Relaxed structures from a DFT study of Ga on Si's site at the Si core of the basal 90° Shockley partial in SiC (P63mc)

They can include metastable forms and reference structures, such as a clean host or a free molecule. Learned potentials proposed many of the starting structures, and made any amorphous part.

The defect in the dipole's cell (C448GaSi447, charge -1), relaxed in r2SCAN:
896
Lattice="19.5527 -20.1928 -1.5565 17.7566 20.1928 1.5522 0 0 12.3107" pbc="T T T"
Si 8.974 -2.387 -0.185
C 8.889 -5.505 -0.063
C 17.585 -17.963 -0.014
Si 19.373 -17.342 -0.009
C 19.458 -15.448 -0.01
Si 15.943 -14.791 -0.011
Si 21.245 -14.824 -0.012
C 15.973 -12.901 -0.011
C 21.284 -12.922 -0.014
Si 14.207 -12.274 -0.011
Si 19.513 -12.288 -0.012
Si 24.853 -12.308 -0.02
C 14.204 -10.4 -0.012
C 19.519 -10.397 -0.012
C 24.864 -10.399 -0.015
Si 12.428 -9.791 -0.014
Si 17.742 -9.765 -0.011
Si 23.081 -9.757 -0.013
Si 28.431 -9.755 -0.016
C 12.41 -7.916 -0.019
C 17.717 -7.873 -0.011
C 23.069 -7.852 -0.01
C 28.44 -7.83 -0.009
Si 8.882 -7.354 -0.035
Si 14.169 -7.283 -0.012
Si 19.487 -7.241 -0.01
Si 24.851 -7.201 -0.009
Si 30.233 -7.2 -0.019
C 14.127 -5.406 -0.009
C 19.43 -5.352 -0.009
C 24.812 -5.303 -0.006
C 30.263 -5.293 -0.025
Si 10.643 -4.888 -0.019
Si 5.409 -4.813 -0.021
Si 15.871 -4.749 -0.007
Si 21.196 -4.708 -0.01
Si 32.081 -4.683 -0.014
Si 26.598 -4.614 0.018
C 10.652 -3.056 -0.009
C 5.492 -2.927 -0.019
C 15.77 -2.857 0
C 21.077 -2.813 -0.012
C 32.19 -2.78 -0.028
C 26.474 -2.731 0.005
Si 13.987 -2.254 0.003
Si 3.792 -2.239 0.01
Si 19.263 -2.2 -0.006
Si 24.635 -2.138 -0.003
Si 30.392 -2.112 -0.019
C 13.783 -0.366 0.027
C 19.052 -0.313 -0.003
C 36.018 -0.302 -0.006
C 4.058 -0.346 0.071
Si 5.934 0.243 0.122
Si 11.99 0.229 0.07
Si 27.191 0.539 0.384
Si 9.406 0.205 1.201
C 8.072 -3.029 1.362
Si 25.09 0.517 1.405
C 8.968 2.095 1.412
C 20.236 -17.98 1.533
C 22.122 -15.466 1.529
C 16.811 -15.43 1.527
Si 23.921 -14.85 1.521
Si 18.587 -14.808 1.527
C 13.327 -12.878 1.528
C 18.625 -12.912 1.527
C 23.954 -12.939 1.521
Si 16.858 -12.28 1.527
Si 22.179 -12.296 1.525
C 11.548 -10.409 1.527
C 16.859 -10.397 1.527
C 22.189 -10.398 1.526
C 27.539 -10.408 1.521
Si 9.772 -9.809 1.524
Si 15.084 -9.776 1.527
Si 20.407 -9.763 1.528
Si 25.76 -9.75 1.524
C 9.763 -7.943 1.511
C 15.06 -7.893 1.526
C 20.386 -7.864 1.529
C 25.759 -7.832 1.528
Si 11.528 -7.326 1.526
Si 16.822 -7.257 1.529
Si 22.163 -7.228 1.529
Si 27.547 -7.17 1.533
C 6.256 -5.457 1.515
C 11.507 -5.464 1.529
C 16.768 -5.371 1.531
C 22.109 -5.335 1.531
C 27.551 -5.254 1.544
Si 8.029 -4.878 1.457
Si 13.24 -4.787 1.529
Si 18.523 -4.727 1.531
Si 23.886 -4.681 1.532
Si 29.396 -4.633 1.531
C 2.892 -2.871 1.541
C 13.165 -2.896 1.541
C 18.406 -2.834 1.534
C 23.763 -2.788 1.535
C 29.568 -2.777 1.527
Si 6.373 -2.359 1.526
Si 11.395 -2.311 1.525
Si 16.608 -2.217 1.541
Si 21.937 -2.181 1.532
Si 33.124 -2.173 1.526
C 21.689 -0.296 1.53
C 33.37 -0.278 1.501
Si 19.894 0.325 1.54
Si 35.166 0.336 1.524
Si 29.943 0.416 1.528
C 14.381 2.178 1.549
C 19.724 2.219 1.542
Si 5.184 2.797 1.544
Si 10.753 2.758 1.514
Si 16.154 2.821 1.545
Si 21.471 2.861 1.54
Si 31.867 2.903 1.544
C 5.25 4.697 1.535
C 10.688 4.66 1.53
C 16.067 4.712 1.542
C 21.396 4.747 1.545
C 31.929 4.789 1.544
Si 7.057 5.31 1.508
Si 12.469 5.317 1.539
Si 17.838 5.354 1.542
Si 28.427 5.458 1.549
C 7.078 7.23 1.526
C 12.443 7.227 1.54
C 17.797 7.25 1.543
C 23.118 7.281 1.548
C 28.426 7.325 1.543
Si 10.654 7.857 1.537
Si 16.013 7.87 1.542
Si 21.342 7.885 1.544
Si 26.65 7.914 1.549
C 10.657 9.773 1.541
C 16.006 9.765 1.543
C 21.328 9.764 1.542
C 26.643 9.776 1.539
Si 14.228 10.404 1.543
Si 19.557 10.395 1.543
Si 24.867 10.381 1.54
C 24.865 12.25 1.535
C 14.252 12.31 1.546
C 19.572 12.286 1.544
Si 16.039 12.931 1.546
Si 21.347 12.898 1.542
C 16.098 14.825 1.548
C 21.39 14.78 1.543
Si 17.892 15.45 1.549
Ga 27.643 -2.094 1.601
C 11.155 -0.421 1.592
C 1.349 -0.317 1.551
C 16.389 -0.331 1.558
Si 3.155 0.302 1.567
Si 14.569 0.285 1.582
C 3.357 2.194 1.551
C 30.102 2.311 1.559
C 24.915 2.378 1.553
Si 26.668 2.988 1.605
C 26.665 4.849 1.575
Si 23.148 5.4 1.552
C 18.011 17.346 1.554
Si 16.261 17.995 1.551
C 28.201 -0.139 1.743
C 6.746 -0.523 1.758
C 8.278 -0.527 2.471
Si 8.808 -2.358 2.905
Si 8.881 -7.341 3.045
C 8.877 -5.481 3.02
Si 10.617 -4.832 3.049
C 24.404 -0.245 3.004
C 30.834 -0.241 3.019
Si 22.557 0.353 3.049
Si 7.943 2.72 2.971
C 7.955 4.642 3.025
C 17.581 -17.963 3.067
Si 19.37 -17.341 3.07
C 19.456 -15.448 3.067
Si 15.952 -14.781 3.067
Si 21.243 -14.822 3.066
C 15.978 -12.895 3.067
C 21.283 -12.921 3.064
Si 14.209 -12.276 3.069
Si 19.512 -12.288 3.066
Si 24.855 -12.31 3.057
C 14.206 -10.403 3.067
C 19.519 -10.397 3.067
C 24.866 -10.4 3.063
Si 12.431 -9.795 3.065
Si 17.741 -9.767 3.067
Si 23.082 -9.757 3.065
Si 28.431 -9.754 3.062
C 12.416 -7.926 3.059
C 17.716 -7.875 3.068
C 23.07 -7.851 3.067
C 28.44 -7.828 3.072
Si 14.171 -7.284 3.063
Si 19.486 -7.242 3.068
Si 24.853 -7.201 3.067
Si 30.233 -7.2 3.075
C 14.13 -5.407 3.064
C 19.428 -5.354 3.07
C 24.816 -5.303 3.069
C 30.264 -5.293 3.086
Si 5.409 -4.819 3.065
Si 15.871 -4.747 3.07
Si 21.194 -4.71 3.069
Si 32.087 -4.69 3.075
Si 26.604 -4.612 3.084
C 5.498 -2.941 3.072
C 10.574 -2.937 3.056
C 15.766 -2.853 3.077
C 21.07 -2.818 3.071
C 32.206 -2.798 3.087
Si 3.787 -2.248 3.08
Si 13.978 -2.248 3.085
Si 19.26 -2.201 3.073
Si 24.672 -2.138 3.059
Si 30.426 -2.113 3.056
C 13.697 -0.366 3.139
C 3.976 -0.35 3.11
C 19.042 -0.316 3.072
C 36.008 -0.301 3.076
Si 5.767 0.241 3.146
Si 0.507 0.321 3.093
Si 17.246 0.31 3.085
Si 32.57 0.363 3.054
C 6.071 2.131 3.067
C 11.662 2.12 3.085
C 17.069 2.204 3.082
C 22.354 2.244 3.082
C 32.719 2.26 3.077
Si 2.49 2.831 3.092
Si 13.453 2.783 3.089
Si 18.826 2.841 3.079
Si 24.074 2.923 3.101
Si 34.49 2.872 3.077
Si 29.283 3.005 3.095
C 13.377 4.681 3.08
C 18.74 4.729 3.081
C 24.031 4.799 3.101
C 29.304 4.859 3.085
Si 9.759 5.281 3.064
Si 15.157 5.336 3.082
Si 20.501 5.371 3.082
Si 25.783 5.444 3.108
Si 31.073 5.439 3.082
C 9.758 7.209 3.074
C 15.122 7.239 3.081
C 20.462 7.261 3.083
C 25.769 7.312 3.092
Si 7.978 7.867 3.068
Si 13.333 7.863 3.081
Si 18.683 7.877 3.082
Si 23.993 7.902 3.086
Si 29.31 7.918 3.083
C 13.332 9.768 3.082
C 18.671 9.765 3.082
C 23.982 9.769 3.08
Si 11.552 10.423 3.08
Si 16.898 10.4 3.082
Si 22.21 10.389 3.081
C 11.568 12.344 3.084
C 16.919 12.298 3.084
C 22.216 12.269 3.08
Si 18.699 12.918 3.084
Si 23.989 12.867 3.073
Si 13.364 12.956 3.083
C 18.755 14.808 3.086
C 13.413 14.854 3.084
Si 20.539 15.427 3.084
Si 15.222 15.47 3.087
C 15.339 17.367 3.088
Si 18.914 17.979 3.094
C 26.485 -2.73 3.158
Si 11.82 0.22 3.186
C 27.532 2.397 3.16
Si 27.887 0.578 3.434
Si 8.34 0.214 4.293
C 8.058 -3.008 4.496
Si 29.975 0.542 4.473
C 8.797 2.082 4.502
C 20.235 -17.978 4.607
Si 22.04 -17.359 4.61
C 22.122 -15.464 4.603
C 16.807 -15.433 4.606
Si 18.585 -14.81 4.607
Si 23.921 -14.848 4.596
C 13.323 -12.888 4.607
C 18.624 -12.913 4.606
C 23.954 -12.938 4.596
Si 16.857 -12.281 4.607
Si 22.179 -12.295 4.602
C 11.549 -10.41 4.604
C 16.859 -10.397 4.607
C 22.189 -10.396 4.604
C 27.538 -10.409 4.598
Si 9.772 -9.809 4.599
Si 15.083 -9.774 4.605
Si 20.408 -9.761 4.605
Si 25.76 -9.751 4.602
C 9.764 -7.945 4.584
C 15.059 -7.891 4.604
C 20.388 -7.862 4.607
C 25.758 -7.831 4.607
Si 11.527 -7.324 4.589
Si 16.821 -7.256 4.606
Si 22.166 -7.224 4.606
Si 27.544 -7.174 4.612
C 6.257 -5.463 4.597
C 11.505 -5.459 4.582
C 16.767 -5.371 4.609
C 22.116 -5.329 4.609
C 27.533 -5.25 4.627
Si 8.02 -4.869 4.556
Si 13.246 -4.798 4.603
Si 18.522 -4.727 4.609
Si 23.895 -4.669 4.605
Si 29.336 -4.6 4.603
C 2.895 -2.866 4.621
C 13.179 -2.918 4.612
C 18.405 -2.834 4.613
C 23.777 -2.769 4.609
C 29.336 -2.631 4.597
Si 11.414 -2.364 4.626
Si 6.378 -2.299 4.608
Si 16.608 -2.218 4.616
Si 21.939 -2.177 4.607
Si 33.137 -2.173 4.61
C 1.365 -0.317 4.641
C 16.402 -0.331 4.623
C 21.687 -0.295 4.581
C 33.372 -0.279 4.61
Si 14.594 0.287 4.64
Si 19.891 0.326 4.602
Si 35.164 0.338 4.619
Si 25.123 0.383 4.596
C 3.371 2.188 4.634
C 14.397 2.18 4.622
C 19.719 2.219 4.617
C 24.96 2.286 4.634
C 30.148 2.397 4.624
Si 10.683 2.686 4.598
Si 5.204 2.783 4.627
Si 16.161 2.824 4.62
Si 21.464 2.861 4.617
Si 31.896 2.938 4.618
C 10.655 4.62 4.609
C 5.258 4.687 4.615
C 16.071 4.714 4.619
C 21.393 4.749 4.621
C 31.945 4.813 4.619
Si 7.065 5.296 4.587
Si 12.452 5.297 4.615
Si 17.841 5.356 4.62
Si 23.142 5.413 4.627
Si 28.426 5.449 4.632
C 7.081 7.223 4.603
C 12.435 7.216 4.617
C 17.799 7.251 4.62
C 23.114 7.289 4.625
C 28.426 7.318 4.624
Si 10.652 7.858 4.614
Si 16.014 7.871 4.62
Si 21.339 7.888 4.622
Si 26.651 7.913 4.627
C 10.657 9.774 4.618
C 16.007 9.766 4.62
C 21.326 9.766 4.62
C 26.643 9.775 4.617
Si 14.229 10.407 4.62
Si 19.556 10.396 4.621
Si 24.868 10.383 4.617
C 14.251 12.313 4.622
C 19.571 12.286 4.622
C 24.866 12.254 4.612
Si 16.039 12.932 4.623
Si 21.345 12.897 4.62
C 16.097 14.826 4.625
C 21.389 14.778 4.621
Si 17.892 15.452 4.626
C 18.01 17.349 4.633
Si 16.258 17.995 4.63
Si 27.353 -2.071 4.664
C 6.595 -0.403 4.687
Si 3.182 0.298 4.667
Si 26.671 2.978 4.679
C 26.661 4.84 4.653
C 11.024 -0.535 4.836
C 26.897 -0.226 4.792
C 9.482 -0.555 5.513
Si 8.974 -2.387 5.97
C 17.584 -17.964 6.142
Si 19.373 -17.342 6.146
C 19.458 -15.449 6.145
Si 15.94 -14.795 6.145
Si 21.245 -14.824 6.144
C 15.971 -12.904 6.144
C 21.284 -12.922 6.142
Si 14.206 -12.275 6.144
Si 19.513 -12.288 6.144
Si 24.853 -12.308 6.135
C 14.204 -10.401 6.143
C 19.519 -10.396 6.144
C 24.865 -10.399 6.14
Si 12.428 -9.791 6.142
Si 17.742 -9.765 6.144
Si 23.083 -9.754 6.143
Si 28.432 -9.758 6.139
C 12.41 -7.916 6.137
C 17.717 -7.873 6.145
C 23.073 -7.845 6.145
C 28.442 -7.833 6.146
Si 8.882 -7.355 6.12
Si 14.169 -7.283 6.143
Si 19.487 -7.241 6.146
Si 24.857 -7.195 6.145
Si 30.233 -7.202 6.137
C 8.889 -5.505 6.092
C 14.126 -5.406 6.146
C 19.429 -5.352 6.148
C 30.261 -5.287 6.133
Si 10.643 -4.888 6.136
Si 5.409 -4.813 6.134
Si 15.871 -4.748 6.148
Si 21.196 -4.707 6.146
Si 32.08 -4.687 6.142
C 10.652 -3.056 6.146
C 5.493 -2.927 6.136
C 21.071 -2.812 6.147
C 32.167 -2.782 6.138
Si 30.37 -2.108 6.119
C 24.233 -0.261 6.103
C 30.649 -0.214 6.081
Si 22.49 0.347 6.129
Si 32.499 0.37 6.125
C 11.688 2.121 6.141
Si 7.954 2.724 6.09
C 7.959 4.645 6.125
Si 9.76 5.285 6.144
Si 7.978 7.866 6.145
C 24.825 -5.285 6.151
Si 26.619 -4.612 6.183
C 15.769 -2.857 6.155
Si 13.986 -2.254 6.158
Si 3.793 -2.239 6.166
Si 19.259 -2.199 6.151
Si 24.636 -2.119 6.166
C 13.782 -0.366 6.182
C 4.058 -0.346 6.226
C 19.051 -0.313 6.153
C 36.018 -0.303 6.151
Si 11.99 0.229 6.226
Si 0.503 0.323 6.168
Si 17.24 0.31 6.166
C 6.101 2.14 6.183
C 17.066 2.203 6.162
C 22.345 2.245 6.152
C 32.703 2.258 6.157
C 27.516 2.357 6.23
Si 13.465 2.795 6.152
Si 18.825 2.839 6.159
Si 24.068 2.93 6.155
Si 29.271 2.946 6.176
Si 34.484 2.867 6.159
C 13.382 4.688 6.155
C 18.74 4.728 6.159
C 24.027 4.802 6.16
C 29.294 4.822 6.17
Si 15.16 5.339 6.156
Si 20.501 5.37 6.161
Si 25.782 5.443 6.183
Si 31.064 5.425 6.16
C 9.759 7.211 6.151
C 15.123 7.24 6.158
C 20.462 7.261 6.161
C 25.768 7.311 6.169
Si 13.334 7.861 6.155
Si 18.683 7.877 6.16
Si 23.993 7.901 6.164
Si 29.31 7.919 6.16
C 13.334 9.765 6.157
C 18.671 9.764 6.16
C 23.982 9.769 6.157
Si 11.554 10.417 6.158
Si 16.898 10.4 6.16
Si 22.21 10.389 6.159
C 11.575 12.331 6.162
C 16.919 12.298 6.161
C 22.216 12.269 6.158
Si 18.699 12.918 6.161
Si 23.99 12.864 6.153
Si 13.368 12.951 6.163
C 13.42 14.848 6.167
C 18.755 14.809 6.164
Si 20.54 15.43 6.163
Si 15.225 15.468 6.166
C 15.346 17.365 6.172
Si 18.916 17.98 6.175
C 26.561 -2.678 6.255
Si 5.934 0.243 6.277
Si 27.173 0.535 6.52
Si 9.406 0.205 7.357
C 8.072 -3.029 7.518
Si 8.029 -4.878 7.612
Si 25.081 0.53 7.559
C 8.968 2.095 7.568
C 20.236 -17.98 7.688
C 22.122 -15.466 7.684
C 16.809 -15.431 7.683
Si 23.921 -14.85 7.676
Si 18.586 -14.808 7.682
C 13.326 -12.881 7.684
C 18.624 -12.912 7.682
C 23.954 -12.939 7.676
Si 16.857 -12.281 7.682
Si 22.179 -12.295 7.68
C 11.548 -10.41 7.682
C 16.859 -10.398 7.682
C 22.19 -10.395 7.681
C 27.539 -10.409 7.677
Si 9.772 -9.809 7.679
Si 15.083 -9.776 7.682
Si 20.408 -9.762 7.683
Si 25.76 -9.752 7.679
C 9.763 -7.943 7.667
C 15.06 -7.893 7.681
C 20.388 -7.862 7.684
C 25.76 -7.831 7.684
Si 11.528 -7.326 7.681
Si 16.821 -7.257 7.684
Si 22.165 -7.224 7.684
Si 27.549 -7.184 7.688
C 6.257 -5.457 7.671
C 11.507 -5.464 7.684
C 16.767 -5.372 7.687
C 22.113 -5.331 7.686
C 27.555 -5.267 7.7
Si 13.239 -4.787 7.684
Si 18.522 -4.726 7.686
Si 23.889 -4.674 7.688
Si 29.383 -4.653 7.686
C 2.893 -2.872 7.696
C 13.165 -2.896 7.696
C 18.403 -2.834 7.689
C 23.766 -2.781 7.69
C 29.455 -2.756 7.687
Si 6.374 -2.359 7.681
Si 11.395 -2.311 7.681
Si 16.605 -2.217 7.696
Si 21.932 -2.177 7.688
Si 33.117 -2.173 7.682
C 11.154 -0.421 7.747
C 1.35 -0.317 7.706
C 16.388 -0.331 7.713
C 21.69 -0.293 7.686
C 33.366 -0.279 7.657
Si 3.155 0.302 7.723
Si 14.569 0.285 7.738
Si 19.893 0.326 7.695
Si 35.165 0.336 7.68
Si 29.928 0.393 7.681
C 3.357 2.194 7.706
C 14.381 2.178 7.705
C 19.724 2.22 7.697
C 30.086 2.29 7.715
C 24.912 2.385 7.708
Si 5.184 2.797 7.699
Si 10.753 2.758 7.67
Si 16.154 2.821 7.701
Si 21.47 2.862 7.696
Si 31.859 2.893 7.7
C 5.251 4.697 7.69
C 10.688 4.66 7.685
C 16.067 4.712 7.697
C 21.395 4.748 7.701
C 26.665 4.847 7.73
C 31.923 4.781 7.699
Si 7.058 5.31 7.663
Si 12.47 5.317 7.694
Si 17.838 5.354 7.698
Si 23.147 5.401 7.707
Si 28.426 5.457 7.705
C 7.078 7.23 7.681
C 12.444 7.227 7.695
C 17.797 7.25 7.698
C 23.117 7.282 7.703
C 28.425 7.323 7.699
Si 10.654 7.857 7.692
Si 16.013 7.87 7.698
Si 21.341 7.885 7.7
Si 26.65 7.915 7.704
C 10.658 9.772 7.696
C 16.007 9.765 7.699
C 21.328 9.764 7.698
C 26.643 9.777 7.694
Si 14.228 10.404 7.698
Si 19.557 10.395 7.698
Si 24.866 10.382 7.696
C 24.865 12.25 7.69
C 14.252 12.309 7.701
C 19.572 12.286 7.699
Si 16.04 12.931 7.701
Si 21.347 12.898 7.697
C 16.098 14.824 7.704
C 21.39 14.78 7.698
Si 17.893 15.45 7.705
C 18.011 17.346 7.711
Si 16.261 17.995 7.708
Si 27.656 -2.091 7.76
Si 26.665 2.988 7.76
C 6.747 -0.523 7.913
C 28.158 -0.236 7.892
C 8.278 -0.527 8.627
Si 8.808 -2.358 9.061
Si 7.943 2.72 9.127
C 17.58 -17.963 9.221
Si 19.37 -17.341 9.224
C 19.455 -15.448 9.222
Si 15.951 -14.782 9.223
Si 21.243 -14.822 9.221
C 15.978 -12.896 9.222
C 21.283 -12.921 9.219
Si 14.209 -12.277 9.224
Si 19.511 -12.288 9.221
Si 24.855 -12.31 9.212
C 14.206 -10.403 9.222
C 19.519 -10.396 9.221
C 24.866 -10.4 9.218
Si 12.431 -9.795 9.22
Si 17.741 -9.767 9.222
Si 23.084 -9.755 9.22
Si 28.432 -9.757 9.218
C 12.416 -7.926 9.215
C 17.716 -7.875 9.222
C 23.073 -7.846 9.222
C 28.442 -7.832 9.227
Si 8.881 -7.341 9.201
Si 14.171 -7.284 9.218
Si 19.486 -7.242 9.223
Si 24.858 -7.197 9.223
Si 30.234 -7.202 9.23
C 8.877 -5.481 9.175
C 14.13 -5.407 9.219
C 19.428 -5.354 9.225
C 24.827 -5.289 9.223
C 30.263 -5.288 9.238
Si 5.41 -4.819 9.22
Si 10.616 -4.832 9.204
Si 15.871 -4.747 9.226
Si 21.193 -4.709 9.224
Si 32.087 -4.695 9.229
Si 26.621 -4.616 9.23
C 5.498 -2.941 9.228
C 10.574 -2.937 9.211
C 15.765 -2.853 9.233
C 21.066 -2.817 9.222
C 32.186 -2.8 9.233
C 26.569 -2.684 9.22
Si 3.788 -2.248 9.236
Si 13.977 -2.248 9.24
Si 19.257 -2.201 9.228
Si 24.677 -2.123 9.199
Si 30.408 -2.113 9.231
C 19.042 -0.316 9.228
C 36.008 -0.301 9.23
C 24.409 -0.237 9.158
C 30.823 -0.248 9.172
Si 0.508 0.321 9.248
Si 17.245 0.31 9.241
Si 22.556 0.356 9.205
Si 32.566 0.36 9.208
C 6.071 2.131 9.222
C 11.662 2.12 9.241
C 17.069 2.204 9.237
C 22.354 2.245 9.237
C 32.714 2.257 9.232
Si 2.49 2.831 9.248
Si 13.453 2.783 9.244
Si 18.826 2.842 9.234
Si 34.487 2.87 9.232
C 7.955 4.642 9.181
C 13.377 4.681 9.235
C 18.74 4.73 9.236
C 29.301 4.852 9.239
Si 9.759 5.281 9.219
Si 15.157 5.336 9.237
Si 20.501 5.371 9.238
Si 31.071 5.436 9.238
C 9.758 7.208 9.229
C 15.122 7.239 9.237
C 20.462 7.261 9.238
C 25.768 7.312 9.246
Si 7.978 7.866 9.224
Si 13.333 7.862 9.236
Si 18.683 7.877 9.237
Si 23.993 7.902 9.242
Si 29.31 7.918 9.238
C 13.332 9.767 9.237
C 18.672 9.764 9.237
C 23.982 9.769 9.235
Si 11.552 10.422 9.236
Si 16.898 10.399 9.237
Si 22.21 10.389 9.236
C 11.569 12.344 9.239
C 16.919 12.297 9.239
C 22.216 12.269 9.235
Si 18.699 12.918 9.239
Si 23.989 12.867 9.229
Si 13.366 12.954 9.238
C 18.756 14.807 9.242
C 13.413 14.852 9.24
Si 20.54 15.427 9.24
Si 15.222 15.468 9.242
C 15.333 17.367 9.243
Si 18.916 17.979 9.25
C 3.976 -0.35 9.265
C 13.697 -0.366 9.295
Si 5.768 0.241 9.301
Si 11.82 0.22 9.342
C 27.529 2.377 9.306
Si 24.073 2.925 9.258
Si 29.278 2.997 9.251
C 24.03 4.8 9.257
Si 25.783 5.444 9.263
Si 27.879 0.56 9.604
Si 8.34 0.214 10.448
Si 29.976 0.538 10.635
C 9.764 -7.945 10.739
Si 11.527 -7.324 10.745
C 11.505 -5.459 10.737
Si 8.02 -4.869 10.711
C 8.058 -3.008 10.651
C 23.78 -2.77 10.743
C 21.689 -0.295 10.735
C 8.797 2.082 10.657
Si 7.065 5.296 10.743
C 20.235 -17.978 10.762
Si 22.04 -17.359 10.765
C 22.122 -15.464 10.758
C 16.808 -15.432 10.761
Si 18.586 -14.809 10.762
Si 23.921 -14.848 10.751
C 13.324 -12.886 10.762
C 18.624 -12.913 10.761
C 23.954 -12.938 10.751
Si 16.858 -12.28 10.762
Si 22.179 -12.295 10.757
C 11.549 -10.41 10.759
C 16.859 -10.397 10.761
C 22.189 -10.396 10.758
C 27.538 -10.409 10.754
Si 9.772 -9.81 10.754
Si 15.083 -9.774 10.76
Si 20.408 -9.761 10.76
Si 25.759 -9.751 10.757
C 15.059 -7.89 10.759
C 20.388 -7.862 10.761
C 25.758 -7.832 10.762
Si 16.821 -7.256 10.761
Si 22.166 -7.224 10.762
Si 27.543 -7.175 10.766
C 6.257 -5.463 10.752
C 16.767 -5.371 10.764
C 22.115 -5.329 10.761
C 27.532 -5.252 10.775
Si 13.246 -4.798 10.758
Si 18.522 -4.727 10.764
Si 23.895 -4.671 10.761
Si 29.336 -4.602 10.767
C 2.895 -2.866 10.776
C 13.179 -2.918 10.768
C 18.405 -2.834 10.768
C 29.338 -2.632 10.766
Si 11.414 -2.364 10.781
Si 6.378 -2.299 10.764
Si 16.608 -2.218 10.772
Si 21.941 -2.177 10.753
Si 33.138 -2.174 10.761
Si 27.353 -2.074 10.833
C 6.595 -0.403 10.843
C 1.365 -0.317 10.796
C 16.402 -0.331 10.779
C 33.371 -0.28 10.761
Si 3.182 0.298 10.822
Si 14.594 0.287 10.795
Si 19.892 0.325 10.757
Si 35.164 0.337 10.772
Si 25.125 0.382 10.76
C 3.371 2.188 10.789
C 14.397 2.18 10.778
C 19.719 2.219 10.772
C 24.959 2.284 10.788
C 30.144 2.393 10.779
Si 10.683 2.686 10.753
Si 5.204 2.783 10.782
Si 16.161 2.824 10.776
Si 21.464 2.861 10.774
Si 31.894 2.936 10.775
Si 26.67 2.974 10.833
C 10.655 4.62 10.765
C 5.258 4.687 10.77
C 16.071 4.714 10.775
C 21.393 4.749 10.777
C 26.662 4.838 10.803
C 31.943 4.811 10.775
Si 12.453 5.297 10.771
Si 17.841 5.355 10.775
Si 23.142 5.413 10.784
Si 28.426 5.448 10.787
C 7.081 7.222 10.759
C 12.436 7.216 10.772
C 17.799 7.251 10.776
C 23.114 7.289 10.78
C 28.426 7.318 10.779
Si 10.652 7.857 10.769
Si 16.014 7.871 10.775
Si 21.339 7.888 10.777
Si 26.651 7.913 10.782
C 10.657 9.773 10.773
C 16.007 9.765 10.776
C 21.327 9.766 10.775
C 26.643 9.774 10.772
Si 14.229 10.406 10.775
Si 19.556 10.395 10.776
Si 24.868 10.383 10.773
C 14.252 12.312 10.777
C 19.571 12.286 10.777
C 24.866 12.254 10.767
Si 16.04 12.931 10.778
Si 21.346 12.897 10.775
C 16.098 14.825 10.779
C 21.389 14.778 10.777
Si 17.893 15.451 10.781
C 18.01 17.349 10.786
Si 16.259 17.995 10.783
C 11.024 -0.535 10.991
C 26.897 -0.23 10.959
C 9.482 -0.555 11.668
C 30.659 -0.211 12.237
Si 7.954 2.724 12.245
C 24.233 -0.269 12.258
Si 0.503 0.323 12.322
Si 17.241 0.31 12.321
Si 22.494 0.344 12.285
Si 32.501 0.371 12.28
C 6.101 2.14 12.338
C 11.689 2.121 12.297
C 17.067 2.203 12.317
C 22.346 2.243 12.308
C 32.706 2.26 12.311
Si 13.465 2.795 12.308
Si 18.826 2.839 12.314
Si 24.07 2.927 12.313
Si 29.27 2.95 12.334
Si 34.485 2.868 12.313
C 7.959 4.645 12.28
C 13.382 4.688 12.31
C 18.74 4.728 12.315
C 24.028 4.8 12.316
C 29.295 4.826 12.324
Si 9.76 5.285 12.299
Si 15.16 5.339 12.312
Si 20.502 5.37 12.316
Si 25.783 5.441 12.337
Si 31.065 5.427 12.316
C 9.759 7.211 12.307
C 15.123 7.24 12.313
C 20.462 7.26 12.316
C 25.769 7.31 12.323
Si 7.978 7.866 12.301
Si 13.334 7.861 12.311
Si 18.683 7.877 12.315
Si 23.993 7.901 12.319
Si 29.31 7.919 12.315
C 13.334 9.765 12.313
C 18.671 9.764 12.315
C 23.983 9.769 12.313
Si 11.554 10.417 12.313
Si 16.898 10.399 12.315
Si 22.21 10.388 12.314
C 11.575 12.331 12.316
C 16.919 12.298 12.317
C 22.216 12.269 12.313
Si 18.699 12.918 12.316
Si 23.99 12.864 12.308
Si 13.368 12.951 12.318
C 13.421 14.848 12.32
C 18.755 14.809 12.319
Si 20.54 15.429 12.318
Si 15.226 15.468 12.32
C 15.347 17.365 12.32
Si 18.916 17.98 12.329
C 27.514 2.366 12.378
